Relaxed structures from a DFT study of an O vacancy near the interface of SiO2 on 4H-SiC(11-20)

They can include metastable forms and reference structures, such as a clean host or a free molecule. Learned potentials proposed many of the starting structures, and made any amorphous part.

A periodic cell (C160H8O113Si212, charge +1, net moment 1 μB), relaxed in HSE06:
493
Lattice="10.6618 10.0772 0 -10.6618 10.0772 0 0.455 0.5969 26.1351" pbc="T T T"
C -2.554 12.183 0.535
C 4.571 7.08 0.621
C -4.245 9.518 0.622
Si -7.851 10.233 0.632
Si 2.801 10.238 0.623
C -7.832 12.156 0.592
C 2.831 12.163 0.59
C 8.092 12.202 0.551
Si 4.568 5.186 0.718
C -6.106 7.086 0.673
Si -4.312 7.62 0.678
Si 6.306 7.701 0.732
C 6.395 9.574 0.674
Si -2.542 10.275 0.733
Si 4.576 15.28 0.748
Si 1.026 2.639 0.781
C 0.938 4.532 0.792
C -4.321 4.611 0.845
Si -0.738 5.35 0.802
C -0.61 7.218 0.751
C -9.573 9.518 0.765
C 1.081 9.513 0.755
Si 8.114 10.32 0.779
Si 1.028 12.715 0.778
Si -4.325 12.797 0.772
Si 6.322 12.826 0.793
C 0.944 14.614 0.8
C -4.316 14.699 0.809
Si -0.721 15.436 0.819
C -0.59 17.306 0.79
Si 1.173 7.67 0.898
Si 1.199 17.75 0.921
Si -1.635 12.802 2.149
Si 0.134 0.18 2.243
Si -1.64 2.738 2.159
C 3.694 4.558 2.239
C -3.384 7.113 2.236
C 7.284 7.119 2.197
Si -1.609 7.771 2.247
C -6.982 9.623 2.204
C 3.676 9.621 2.199
C -1.642 9.658 2.241
Si -5.206 10.227 2.169
Si 0.13 10.248 2.231
Si 5.441 10.243 2.231
Si -6.961 12.746 2.189
Si 3.697 12.751 2.197
C 0.121 2.06 2.272
C -1.631 4.625 2.284
Si -3.406 5.233 2.33
Si 1.915 5.162 2.296
Si -6.929 7.719 2.266
Si 3.722 7.723 2.255
C 9.019 9.667 2.265
C -5.193 12.123 2.257
C 0.124 12.134 2.267
C 5.461 12.121 2.276
C 3.691 14.633 2.259
C -1.632 14.701 2.278
Si 1.921 15.242 2.31
Si -3.403 15.305 2.315
Si -1.593 17.864 2.266
C 1.996 7.033 2.372
C 1.999 17.112 2.396
C -4.301 9.621 3.73
C -7.864 12.141 3.741
C 2.794 12.138 3.745
C -2.525 12.167 3.723
C 8.135 12.17 3.734
Si 1.016 2.683 3.804
C -4.308 4.577 3.828
C 1.024 4.564 3.824
Si -0.745 5.216 3.819
Si 4.582 5.202 3.785
C -6.04 7.103 3.786
C -0.736 7.116 3.789
C 4.62 7.103 3.768
Si -4.275 7.736 3.777
Si 1.043 7.721 3.83
Si 6.379 7.741 3.779
C -9.629 9.612 3.773
C 1.03 9.61 3.767
C 6.362 9.62 3.756
Si -7.855 10.248 3.757
Si 2.797 10.248 3.758
Si -2.531 10.272 3.768
Si 8.133 10.281 3.792
Si -4.305 12.76 3.787
Si 1.014 12.758 3.803
Si 6.354 12.768 3.801
C 1.019 14.64 3.829
C -4.307 14.656 3.808
Si -0.746 15.291 3.822
Si 4.584 15.281 3.798
C -0.742 17.193 3.802
Si 1.045 17.8 3.841
Si 0.138 0.171 5.321
C 0.131 2.061 5.33
Si -1.641 2.698 5.305
C -1.638 4.583 5.338
C 3.693 4.576 5.315
Si -3.413 5.212 5.348
Si 1.918 5.204 5.345
C -3.4 7.107 5.316
C 1.929 7.1 5.349
C 7.261 7.104 5.304
Si -6.956 7.726 5.317
Si -1.631 7.735 5.324
Si 3.702 7.727 5.312
C -6.969 9.616 5.295
C -1.645 9.626 5.303
C 3.691 9.615 5.294
C 9.019 9.627 5.316
Si -5.194 10.246 5.29
Si 0.135 10.245 5.314
Si 5.464 10.248 5.309
C -5.195 12.141 5.313
C 0.13 12.136 5.328
C 5.465 12.139 5.324
Si -6.974 12.762 5.295
Si -1.642 12.769 5.299
Si 3.686 12.763 5.3
C -1.641 14.657 5.335
C 3.69 14.652 5.325
Si -3.414 15.284 5.34
Si -1.631 17.814 5.333
Si 1.918 15.281 5.351
C 1.928 17.177 5.358
C -6.071 7.101 6.845
C 4.59 7.101 6.837
Si -4.297 7.728 6.849
Si 6.362 7.728 6.846
C -4.308 9.617 6.831
C 1.023 9.616 6.85
C 6.355 9.616 6.84
Si -7.86 10.246 6.841
Si -2.532 10.25 6.844
Si 2.798 10.245 6.841
C -7.864 12.14 6.831
C -2.534 12.143 6.836
C 2.796 12.139 6.834
C 8.128 12.145 6.842
Si 1.021 2.687 6.869
C -4.305 4.577 6.871
C 1.027 4.575 6.873
Si -0.746 5.211 6.869
Si 4.582 5.206 6.855
C -0.741 7.107 6.855
Si 1.033 7.727 6.873
C -9.637 9.617 6.854
Si 8.13 10.252 6.854
Si -4.31 12.763 6.856
Si 1.019 12.763 6.867
Si 6.352 12.766 6.864
C -4.306 14.653 6.862
C 1.025 14.651 6.875
Si -0.748 15.286 6.869
Si 4.583 15.284 6.862
C -0.743 17.183 6.859
Si 1.034 17.805 6.878
C 0.128 2.065 8.406
Si -1.647 2.69 8.391
C -1.638 4.578 8.394
C 3.692 4.573 8.386
Si -3.412 5.209 8.402
Si 1.918 5.206 8.407
C -3.407 7.103 8.38
C 1.924 7.102 8.397
C 7.255 7.102 8.374
Si -6.963 7.724 8.378
Si -1.634 7.729 8.39
Si 3.697 7.724 8.374
C -6.975 9.612 8.375
C -1.646 9.617 8.379
C 3.686 9.612 8.374
C 9.017 9.618 8.385
Si -5.2 10.245 8.377
Si 0.129 10.248 8.391
Si 5.461 10.246 8.383
C -5.202 12.139 8.389
C 0.127 12.141 8.403
C 5.46 12.139 8.395
Si -6.979 12.761 8.375
Si -1.648 12.765 8.386
Si 3.682 12.762 8.377
C -1.64 14.653 8.391
C 3.692 14.65 8.391
Si -3.413 15.284 8.396
Si 1.918 15.283 8.408
C 1.924 17.179 8.401
Si -1.634 17.806 8.393
Si 0.131 20.326 8.395
C -4.3 4.574 9.934
C 1.03 4.574 9.941
Si -0.744 5.207 9.926
Si 4.585 5.201 9.923
C -6.067 7.095 9.897
C -0.737 7.102 9.919
C 4.594 7.095 9.891
Si -4.293 7.725 9.914
Si 1.033 7.727 9.931
Si 6.367 7.726 9.909
C -9.648 9.62 9.931
C -4.315 9.615 9.913
C 1.013 9.619 9.927
C 6.347 9.615 9.915
Si -7.87 10.241 9.916
Si -2.539 10.245 9.916
Si 2.79 10.241 9.914
Si 8.123 10.246 9.921
C -7.875 12.133 9.898
C -2.543 12.139 9.92
C 2.787 12.133 9.899
C 8.12 12.141 9.925
Si -4.318 12.762 9.935
Si 1.013 12.764 9.95
Si 6.345 12.763 9.94
C -4.302 14.65 9.928
C 1.03 14.651 9.941
Si -0.744 15.284 9.922
Si 4.587 15.279 9.927
C -0.736 17.179 9.919
Si 1.034 17.805 9.933
Si 1.014 2.687 9.954
C -3.379 7.101 11.438
C 7.281 7.101 11.431
Si -6.956 7.71 11.425
Si 3.703 7.71 11.419
C -6.983 9.6 11.449
C -1.656 9.618 11.448
C 3.676 9.6 11.447
Si -5.22 10.248 11.45
Si 5.44 10.249 11.45
Si -6.995 12.753 11.43
Si 3.668 12.754 11.431
C -1.629 14.652 11.449
C 0.11 2.077 11.512
Si -1.66 2.688 11.467
C -1.628 4.575 11.456
C 3.695 4.558 11.453
Si -3.404 5.204 11.465
Si 1.929 5.206 11.476
C 1.929 7.1 11.455
Si -1.611 7.731 11.458
C 9.006 9.619 11.451
Si 0.118 10.255 11.469
C -5.219 12.14 11.473
C 5.444 12.141 11.477
C 0.109 12.154 11.505
Si -1.661 12.765 11.459
C 3.696 14.636 11.456
Si -3.405 15.281 11.458
Si 1.931 15.284 11.474
C 1.932 17.178 11.455
Si -1.611 17.81 11.456
Si 0.119 20.333 11.473
C -6.008 7.031 12.89
C 4.648 7.032 12.882
Si -4.276 7.736 12.949
Si 6.38 7.736 12.937
C -7.93 12.107 12.905
C 2.731 12.108 12.904
C -4.283 4.566 13.014
C 1.079 4.615 13.046
Si -0.713 5.224 12.971
Si 4.596 5.154 12.995
C -0.709 7.106 12.999
Si 1.069 7.739 13.005
C -4.358 9.626 12.979
C 0.995 9.616 13
C 6.302 9.627 12.977
Si -7.898 10.228 12.982
Si -2.579 10.222 12.981
Si 2.76 10.229 12.98
Si 8.081 10.223 12.983
C -2.579 12.119 12.989
C 8.084 12.12 12.998
Si -4.333 12.759 13.029
Si 6.33 12.76 13.035
C -4.286 14.642 13.007
C 1.079 14.695 13.041
Si 4.598 15.232 12.998
Si -0.713 15.304 12.962
C -0.707 17.187 12.995
Si 1.074 17.817 13.004
C 0.998 19.693 13.004
Si 1.015 2.717 13.066
Si 1.014 12.797 13.056
Si -6.801 7.68 14.384
Si 3.846 7.679 14.372
Si -7.094 12.668 14.425
Si 3.565 12.669 14.425
Si -1.686 12.805 14.435
Si -1.685 2.721 14.452
C -1.628 4.6 14.479
Si -3.377 5.297 14.492
C -3.4 7.157 14.496
C 2.068 7.202 14.522
C 7.257 7.155 14.478
Si -1.639 7.692 14.526
C -6.948 9.522 14.475
C 3.707 9.521 14.473
C -1.676 9.551 14.46
C 8.984 9.552 14.46
Si 0.031 10.215 14.5
Si 10.695 10.208 14.507
C -1.629 14.685 14.467
Si -3.379 15.374 14.482
C 2.079 17.281 14.517
Si -1.646 17.775 14.516
C 0.061 2.028 14.601
C 3.722 4.494 14.576
Si 1.989 5.322 14.591
Si -5.219 10.22 14.568
Si 5.437 10.219 14.563
C -5.306 12.117 14.555
C 0.059 12.114 14.584
C 5.352 12.116 14.558
C 3.721 14.572 14.575
Si 1.991 15.402 14.586
H -2.169 9.93 15.363
H 8.492 9.927 15.365
H -7.787 12.159 15.624
H 2.871 12.159 15.623
O -5.905 7.266 15.721
O 4.74 7.254 15.702
O -4.235 5.006 15.85
O 0.961 5.047 15.818
O -0.965 6.904 15.848
O -7.608 9.479 15.779
O -4.464 9.466 15.82
O 0.558 9.463 15.849
O 3.055 9.474 15.782
O 6.187 9.454 15.812
O -4.236 15.084 15.841
O 0.957 15.14 15.81
O -0.972 16.997 15.84
Si -0.646 5.295 15.916
Si 6.271 7.809 15.931
Si 1.78 8.407 15.948
O -5.189 12.767 15.85
O 5.467 12.768 15.854
Si -0.649 15.392 15.898
Si 1.789 18.478 15.943
O 0.557 19.524 15.853
O 0.338 2.41 15.994
Si -4.372 7.822 15.963
O -2.201 12.417 15.96
O 8.461 12.402 15.975
O 0.338 12.514 15.969
Si -5.676 14.354 15.971
Si 4.984 14.358 15.973
Si -0.967 12.891 16.928
Si -0.969 2.777 16.959
O -1.044 4.399 17.222
O -1.057 14.508 17.204
O 1.651 7.624 17.345
O 1.689 17.672 17.328
O 4.353 4.592 17.411
O -3.742 7.497 17.426
O 6.875 7.459 17.392
O 4.35 14.691 17.407
O -0.951 12.167 18.337
O -0.975 2.029 18.363
Si 7.121 8.148 18.837
O 8.554 8.914 18.809
Si 1.697 7.805 18.944
Si -3.516 8.119 18.916
Si 1.742 17.853 18.926
O -2.073 8.861 18.983
Si -6.138 14.333 18.969
Si 4.544 14.341 18.96
O 5.811 9.06 19.115
O -7.348 8.018 19.221
O 3.274 8.035 19.233
O -4.815 9.059 19.161
O 3.944 12.89 19.24
O 0.603 8.933 19.346
O -6.604 12.834 19.255
O 6.113 14.336 19.319
O 0.624 18.972 19.306
O -4.591 14.453 19.392
O 3.677 10.442 19.622
O -6.988 10.403 19.663
O 1.355 6.493 19.837
Si 4.372 9.035 19.84
O 1.412 16.54 19.824
O 3.645 5.246 19.865
Si -6.262 9.009 19.87
Si 9.3 12.083 19.931
Si -1.353 12.212 19.895
O 3.765 15.383 19.892
Si -0.887 19.167 19.906
Si -0.851 9.222 20.001
O -3.489 7.067 20.136
O 7.21 7.124 20.079
O -2.904 12.58 20.095
Si -7.341 11.824 20.245
Si 3.258 11.839 20.218
O 1.667 12.07 20.243
O 7.755 12.472 20.155
O 1.741 2.039 20.255
O -1.023 10.752 20.449
O 9.628 10.603 20.478
Si 6.881 13.741 20.611
Si -3.788 13.803 20.635
O -0.523 3.083 20.787
Si 2.407 5.697 20.783
O -0.515 13.286 20.759
Si 2.479 15.774 20.781
Si 0.98 2.969 21.33
O -2.928 4.845 21.287
Si 0.977 13.066 21.311
O -2.916 14.988 21.289
O 1.645 4.436 21.428
O -0.936 8.436 21.401
O -6.064 8.63 21.427
O 4.569 8.675 21.404
O 1.747 14.479 21.388
Si -3.481 16.471 21.502
Si -3.483 6.329 21.572
O 5.809 13.322 21.724
O -6.906 11.901 21.794
O 3.675 11.927 21.775
O -4.792 13.334 21.788
O 3.03 6.594 21.99
O 3.032 16.669 22.018
O 5.69 6.429 22.14
O -4.987 6.352 22.183
Si -6.244 7.351 22.394
Si 4.395 7.384 22.354
Si 4.938 12.366 22.649
O -2.485 17.128 22.604
O -2.523 6.967 22.707
Si -5.634 12.304 22.677
O 1.048 2.292 22.811
Si -1.674 8.333 22.822
O 1.024 12.401 22.799
O -4.755 11.01 23.015
O 5.78 11.07 23.066
O -2.702 9.525 23.165
O 7.602 9.439 23.506
Si 8.341 8.075 23.793
O -6.265 7.875 23.921
O 4.391 7.885 23.893
Si -3.471 10.707 23.943
O -2.547 12.045 23.944
O -0.534 8.271 23.978
O 8.034 12.073 23.982
O -6.12 12.996 24.042
O 4.507 13.088 24.009
O -0.635 3.718 24.06
Si 7.004 10.833 24.062
O -0.616 13.837 24.081
O -0.751 18.318 24.127
Si 0.861 3.119 24.181
Si 0.871 13.216 24.179
O 2.217 4.021 24.369
O 2.204 14.137 24.379
O -3.038 14.572 24.441
O -3.066 4.549 24.47
Si -2.028 3.287 24.777
Si -1.988 13.307 24.765
Si 3.637 3.664 25.13
Si 3.626 13.787 25.143
O 7.537 7.38 25.198
Si -6.697 8.344 25.39
Si 3.936 8.349 25.359
Si -0.36 8.968 25.416
O -4.179 10.473 25.409
O 4.324 5.093 25.538
Si -2.884 5.785 25.534
O -3.203 7.405 25.489
O 0.967 9.943 25.549
O -6.79 9.981 25.496
O 3.85 9.979 25.479
O -1.512 10.1 25.548
Si -2.857 15.768 25.51
Si -0.344 19.083 25.499
O 0.977 20.041 25.545
O 9.143 10.114 25.615
O 6.368 10.667 25.557
O 0.777 12.526 25.646
O 4.305 15.203 25.568
O 0.764 2.451 25.657
O -1.275 5.629 25.701
O 2.472 7.729 25.718
H -4.643 12.982 25.735
O -1.262 15.741 25.703
O 2.474 17.824 25.727
H 5.987 13.048 25.756
H 1.913 5.526 26.053
H 1.92 15.616 26.066

A periodic cell (C160H8O113Si212), relaxed in HSE06:
493
Lattice="10.6618 10.0772 0 -10.6618 10.0772 0 0.455 0.5969 26.1351" pbc="T T T"
C -2.56 12.191 0.539
C 8.103 12.188 0.532
C -4.247 9.518 0.621
C 6.419 9.514 0.602
Si -7.863 10.227 0.627
Si 2.797 10.23 0.636
C -7.838 12.152 0.594
C 2.824 12.153 0.596
Si 4.569 5.186 0.734
C -6.112 7.074 0.668
C 4.55 7.074 0.666
Si -4.32 7.619 0.676
Si 6.343 7.615 0.656
C -9.587 9.515 0.741
Si -2.546 10.286 0.73
Si 8.122 10.28 0.705
Si 4.571 15.264 0.736
C -0.621 17.303 0.69
Si 1.022 2.637 0.777
C 0.934 4.532 0.793
C -4.327 4.594 0.835
Si -0.741 5.352 0.803
C -0.612 7.22 0.754
C 1.076 9.513 0.762
Si 1.022 12.712 0.779
Si -4.333 12.799 0.782
Si 6.33 12.8 0.779
C 0.934 14.607 0.788
C -4.329 14.668 0.834
Si -0.739 15.43 0.787
Si 1.174 7.67 0.904
Si 1.164 17.748 0.879
Si -1.643 2.725 2.143
Si -1.642 12.806 2.145
Si 0.125 0.169 2.22
C -3.391 7.106 2.232
C 7.271 7.105 2.216
Si -1.616 7.77 2.245
C -6.991 9.614 2.2
C 3.675 9.614 2.202
C -1.648 9.657 2.241
C 9.014 9.656 2.222
Si -5.215 10.222 2.168
Si 0.125 10.247 2.233
Si 5.451 10.221 2.159
Si -6.966 12.742 2.192
Si 3.697 12.742 2.193
Si -1.615 17.847 2.209
C 0.118 2.053 2.266
C 3.683 4.549 2.25
C -1.636 4.617 2.28
Si -3.412 5.222 2.322
Si 1.911 5.16 2.3
Si -6.948 7.711 2.253
Si 3.721 7.711 2.257
C -5.203 12.11 2.266
C 0.118 12.131 2.27
C 5.461 12.11 2.263
C 3.682 14.627 2.252
C -1.633 14.699 2.273
Si 1.909 15.238 2.295
Si -3.411 15.3 2.317
C 1.985 7.03 2.383
C 1.975 17.11 2.367
C -4.307 9.615 3.73
C 6.358 9.614 3.722
C -7.87 12.134 3.744
C 2.793 12.134 3.745
C -2.529 12.165 3.725
C 8.133 12.162 3.722
Si 1.011 2.677 3.798
C -4.314 4.569 3.822
C 1.016 4.559 3.826
Si -0.751 5.211 3.815
Si 4.578 5.198 3.788
C -6.053 7.098 3.778
C -0.745 7.113 3.791
C 4.615 7.097 3.779
Si -4.285 7.73 3.771
Si 1.036 7.718 3.831
Si 6.382 7.73 3.762
C -9.636 9.608 3.761
C 1.028 9.608 3.77
Si -7.863 10.243 3.751
Si 2.801 10.242 3.753
Si -2.537 10.272 3.766
Si 8.128 10.269 3.754
Si -4.312 12.757 3.787
Si 1.012 12.756 3.8
Si 6.35 12.756 3.786
C -4.313 14.648 3.819
C 1.016 14.638 3.823
Si -0.751 15.291 3.807
Si 4.577 15.275 3.789
C -0.747 17.192 3.768
Si 1.034 17.796 3.821
Si 0.133 0.166 5.306
C 0.127 2.057 5.328
Si -1.646 2.691 5.293
C -1.644 4.578 5.336
C 3.688 4.572 5.321
Si -3.42 5.206 5.341
Si 1.914 5.202 5.344
C -3.409 7.103 5.314
C 7.256 7.103 5.306
Si -6.963 7.723 5.311
Si -1.638 7.733 5.321
Si 3.702 7.722 5.311
C -6.975 9.612 5.294
C -1.649 9.624 5.304
C 3.69 9.611 5.294
C 9.014 9.624 5.295
Si -5.199 10.243 5.287
Si 0.133 10.244 5.312
Si 5.465 10.242 5.282
C -5.2 12.136 5.318
C 0.127 12.135 5.33
C 5.463 12.135 5.317
Si -6.978 12.759 5.295
Si -1.645 12.77 5.294
Si 3.684 12.759 5.295
C 3.687 14.649 5.322
C -1.642 14.658 5.332
Si -3.418 15.284 5.338
Si 1.913 15.279 5.342
C 1.921 17.175 5.347
Si -1.636 17.81 5.307
C 1.924 7.097 5.353
C -6.077 7.1 6.844
C 4.588 7.099 6.843
Si -4.303 7.727 6.846
Si 6.362 7.726 6.84
C -9.641 9.615 6.848
C -4.311 9.615 6.833
C 6.352 9.615 6.827
Si -7.864 10.244 6.838
Si -2.535 10.25 6.843
Si 2.799 10.244 6.837
Si 8.128 10.248 6.836
C -7.867 12.138 6.835
C -2.536 12.144 6.838
C 2.795 12.138 6.834
C 8.126 12.142 6.837
C -0.746 17.183 6.846
Si 1.017 2.685 6.864
C -4.309 4.575 6.869
C 1.023 4.573 6.874
Si -0.751 5.209 6.864
Si 4.58 5.205 6.856
C -0.747 7.105 6.856
Si 1.03 7.726 6.872
C 1.021 9.615 6.852
Si -4.313 12.763 6.856
Si 1.018 12.763 6.865
Si 6.349 12.762 6.855
C -4.308 14.652 6.867
C 1.023 14.651 6.874
Si -0.75 15.287 6.861
Si 4.579 15.282 6.857
Si 1.03 17.804 6.869
C 0.126 2.064 8.405
Si -1.649 2.689 8.384
C -1.641 4.578 8.393
C 3.691 4.573 8.391
Si -3.416 5.208 8.398
Si 1.916 5.206 8.405
C -3.411 7.104 8.382
C 1.921 7.103 8.401
C 7.253 7.103 8.376
Si -6.966 7.724 8.378
Si -1.637 7.729 8.389
Si 3.697 7.724 8.376
C -6.977 9.613 8.378
C -1.648 9.619 8.381
C 3.685 9.613 8.375
C 9.015 9.618 8.375
Si -5.202 10.245 8.377
Si 0.128 10.249 8.391
Si 5.461 10.245 8.372
C -5.203 12.14 8.393
C 0.126 12.143 8.406
C 5.458 12.139 8.391
Si -6.981 12.762 8.375
Si -1.649 12.767 8.384
Si 3.681 12.762 8.375
C -1.64 14.656 8.391
C 3.69 14.651 8.392
Si -3.414 15.286 8.395
Si 1.916 15.284 8.406
C 1.92 17.18 8.401
Si -1.635 17.806 8.382
Si 0.129 20.325 8.388
C -4.302 4.576 9.934
C 1.029 4.577 9.943
Si -0.745 5.209 9.923
Si 4.585 5.204 9.925
C -6.071 7.098 9.903
C -0.739 7.104 9.921
C 4.594 7.097 9.899
Si -4.296 7.728 9.915
Si 1.033 7.73 9.933
Si 6.368 7.728 9.909
C -9.648 9.621 9.929
C -4.317 9.618 9.917
C 1.012 9.622 9.931
C 6.346 9.617 9.91
Si -7.871 10.242 9.919
Si -2.54 10.247 9.918
Si 2.79 10.242 9.914
Si 8.123 10.248 9.911
C -7.875 12.135 9.903
C -2.543 12.143 9.922
C 2.787 12.135 9.902
C 8.119 12.143 9.922
Si -4.318 12.764 9.936
Si 6.343 12.765 9.934
C -4.301 14.653 9.932
C 1.03 14.655 9.945
Si -0.744 15.287 9.92
Si 4.584 15.281 9.928
C -0.737 17.182 9.915
Si 1.033 17.807 9.935
Si 1.013 2.689 9.95
Si 1.013 12.767 9.951
C -3.383 7.106 11.443
C 7.283 7.105 11.435
Si -6.958 7.714 11.434
Si 3.706 7.714 11.427
C 9.007 9.623 11.445
Si 5.441 10.253 11.445
Si -6.994 12.757 11.433
Si 3.667 12.758 11.432
C 0.11 2.081 11.511
Si -1.66 2.692 11.461
C -1.628 4.58 11.455
C 3.697 4.563 11.459
Si -3.406 5.209 11.463
Si 1.931 5.21 11.476
C 1.932 7.105 11.459
Si -1.611 7.735 11.46
C -6.985 9.605 11.459
C -1.656 9.622 11.453
C 3.678 9.604 11.45
Si -5.221 10.252 11.454
Si 0.119 10.259 11.473
C -5.218 12.144 11.477
C 5.443 12.145 11.475
C 0.11 12.159 11.512
Si -1.66 12.768 11.46
C 3.696 14.641 11.462
C -1.627 14.657 11.452
Si -3.404 15.285 11.461
Si 1.93 15.288 11.48
C 1.93 17.183 11.469
Si -1.609 17.814 11.452
Si 0.12 20.336 11.469
C -6.019 7.04 12.909
C 4.654 7.037 12.896
Si 6.386 7.743 12.943
C -7.928 12.113 12.912
C 2.732 12.113 12.909
C -4.285 4.573 13.015
C 1.083 4.623 13.047
Si -0.711 5.23 12.968
Si 4.6 5.16 13.001
C -0.704 7.113 13.001
Si -4.281 7.741 12.954
Si 1.078 7.744 13.011
C -4.361 9.631 12.987
C 0.999 9.62 13.007
C 6.303 9.633 12.975
Si -7.898 10.233 12.995
Si -2.579 10.226 12.985
Si 2.764 10.233 12.984
Si 8.082 10.229 12.976
C -2.578 12.124 12.991
C 8.083 12.126 12.992
Si -4.332 12.764 13.032
Si 6.328 12.767 13.03
C -4.282 14.649 13.014
Si 4.595 15.239 13.006
Si -0.71 15.31 12.964
C -0.704 17.192 12.994
Si 1.075 17.824 13.023
C 0.998 19.699 13.004
Si 1.016 2.726 13.061
Si 1.015 12.802 13.064
C 1.082 14.702 13.053
Si -1.687 2.732 14.443
Si -6.81 7.687 14.413
Si 3.869 7.687 14.397
Si -7.09 12.676 14.431
Si 3.566 12.677 14.428
Si -1.686 12.811 14.437
C -1.628 4.61 14.475
Si -3.377 5.303 14.491
C -3.399 7.162 14.497
C 2.085 7.208 14.531
C 7.267 7.169 14.488
Si -1.638 7.698 14.525
C -6.956 9.528 14.503
C 3.714 9.528 14.48
C -1.673 9.556 14.465
C 8.987 9.561 14.453
Si 0.036 10.216 14.51
Si 10.692 10.227 14.496
C -1.625 14.692 14.47
Si -3.374 15.386 14.487
Si -1.637 17.783 14.513
C 0.058 2.044 14.589
C 3.728 4.501 14.584
Si 1.995 5.329 14.594
Si -5.22 10.223 14.578
Si 5.442 10.232 14.56
C -5.303 12.121 14.559
C 0.058 12.116 14.595
C 5.353 12.127 14.553
C 3.722 14.579 14.588
Si 1.99 15.41 14.604
C 2.067 17.294 14.567
H -2.167 9.932 15.367
H 8.494 9.938 15.356
H -7.781 12.166 15.631
H 2.876 12.163 15.627
O -5.9 7.271 15.74
O 4.78 7.289 15.733
O 0.962 5.057 15.817
O -0.963 6.914 15.847
O -7.604 9.483 15.818
O -4.459 9.468 15.827
O 3.058 9.484 15.787
O 6.209 9.492 15.81
O -4.225 15.096 15.849
O 0.959 15.138 15.83
O -0.957 17.005 15.835
O -4.231 5.011 15.851
Si -0.645 5.306 15.91
O 0.562 9.457 15.857
O -5.178 12.774 15.851
O 5.476 12.771 15.851
Si -0.647 15.397 15.904
O 0.556 19.574 15.852
O 0.338 2.427 15.98
Si -4.362 7.823 15.969
Si 6.316 7.852 15.957
Si 1.791 8.408 15.958
O -2.212 12.425 15.958
O 8.461 12.412 15.967
O 0.327 12.517 15.983
Si -5.663 14.36 15.978
Si 4.991 14.357 15.982
Si 1.767 18.513 16.002
Si -0.968 2.792 16.946
Si -0.985 12.897 16.937
O -1.048 4.413 17.214
O -1.067 14.515 17.207
O 1.681 7.611 17.349
O 4.383 4.598 17.422
O -3.708 7.49 17.419
O 7.011 7.567 17.4
O 4.371 14.672 17.425
O 1.564 17.822 17.444
O -0.967 2.05 18.35
O -0.995 12.171 18.342
Si -3.509 8.1 18.919
Si 7.15 8.104 18.933
Si 1.737 7.779 18.951
O -2.083 8.878 18.999
Si -6.084 14.34 18.98
Si 4.569 14.344 18.985
O -4.848 8.982 19.146
O 5.854 9.049 19.144
Si 1.65 17.857 19.057
O 3.301 8.06 19.233
O 8.575 8.823 19.236
O -7.441 8.056 19.32
O 0.605 8.868 19.346
O -6.722 12.915 19.292
O 3.97 12.901 19.294
O -4.52 14.304 19.347
O 6.135 14.355 19.35
O -6.893 10.45 19.611
O 3.753 10.445 19.639
O 0.536 18.852 19.698
O 1.451 6.455 19.847
O 1.402 16.445 19.821
Si -1.31 2.119 19.926
O 3.827 5.352 19.879
Si -6.279 9.012 19.884
Si 4.416 9.024 19.869
Si -1.322 12.19 19.919
O 3.797 15.409 19.894
O 7.056 6.937 20.03
Si -0.836 9.197 20.005
O -3.455 7.051 20.137
O -2.868 12.5 20.21
O 7.803 12.534 20.168
O 1.714 1.939 20.282
Si -7.352 11.814 20.254
Si 3.309 11.82 20.261
O 1.714 12.023 20.274
Si -0.914 19.253 20.342
O -0.935 10.735 20.443
O 9.716 10.773 20.556
O -0.446 3.237 20.707
O -0.46 13.28 20.736
Si -3.772 13.744 20.667
Si 6.891 13.762 20.652
Si 2.541 5.694 20.787
Si 2.501 15.743 20.79
Si 1.025 2.981 21.306
O -2.925 4.861 21.342
Si 1.015 13.031 21.323
O -2.915 14.926 21.335
O 1.836 4.372 21.37
O -0.939 8.417 21.405
O 4.62 8.64 21.421
O -6.073 8.659 21.445
O 1.818 14.427 21.407
Si -3.432 16.436 21.527
Si -3.484 6.347 21.591
O 5.82 13.309 21.748
O -6.923 11.851 21.807
O 3.722 11.875 21.817
O -4.848 13.323 21.771
O 3.112 6.57 22.027
O 3.023 16.677 22.012
O -5.001 6.368 22.163
O 5.789 6.44 22.269
Si -6.255 7.364 22.394
Si 4.471 7.373 22.41
O -2.313 17.182 22.415
Si -1.57 18.615 22.591
O -2.553 7.009 22.732
Si -5.655 12.285 22.685
Si 5.004 12.297 22.68
O 1.018 2.331 22.797
Si -1.674 8.357 22.832
O 1.015 12.372 22.81
O -4.75 11.011 23.016
O 5.894 11.014 23.012
O 7.971 9.592 23.109
O -2.668 9.581 23.155
O -0.463 18.504 23.812
O -6.261 7.873 23.922
O 4.4 7.906 23.926
Si -3.46 10.742 23.949
Si 7.195 10.745 23.929
O 8.078 12.108 23.948
O -0.533 8.279 23.983
O -2.574 12.101 23.96
O -6.137 12.981 24.047
O 4.541 13.004 24.043
O -0.623 3.775 24.069
O -0.616 13.843 24.07
Si 0.858 3.147 24.179
Si 0.861 13.204 24.183
O 2.222 4.033 24.366
O 2.222 14.093 24.366
O -3.068 4.56 24.462
O -3.064 14.636 24.451
Si -2.017 3.304 24.768
Si -2.011 13.381 24.771
Si 3.637 3.667 25.138
Si 3.64 13.744 25.139
Si -0.346 19.074 25.329
Si -6.7 8.342 25.39
Si 3.957 8.351 25.396
Si -0.361 8.975 25.423
O -4.175 10.471 25.405
O 6.486 10.466 25.388
Si -2.891 5.788 25.532
O -3.213 7.407 25.487
O 7.442 7.394 25.462
O -6.785 9.979 25.496
O 3.869 9.987 25.502
O -1.515 10.106 25.547
O 9.148 10.109 25.512
Si -2.896 15.856 25.531
O 0.974 20.046 25.529
O 0.763 2.46 25.645
O 4.321 5.088 25.551
O 0.964 9.951 25.555
O 4.315 15.168 25.556
O -1.284 5.644 25.705
O 2.471 7.744 25.722
O 0.763 12.524 25.652
H -4.647 12.962 25.748
H 6.012 12.964 25.748
O -1.288 15.705 25.698
O 2.472 17.819 25.705
H 1.914 5.529 26.058
H 1.918 15.601 26.054
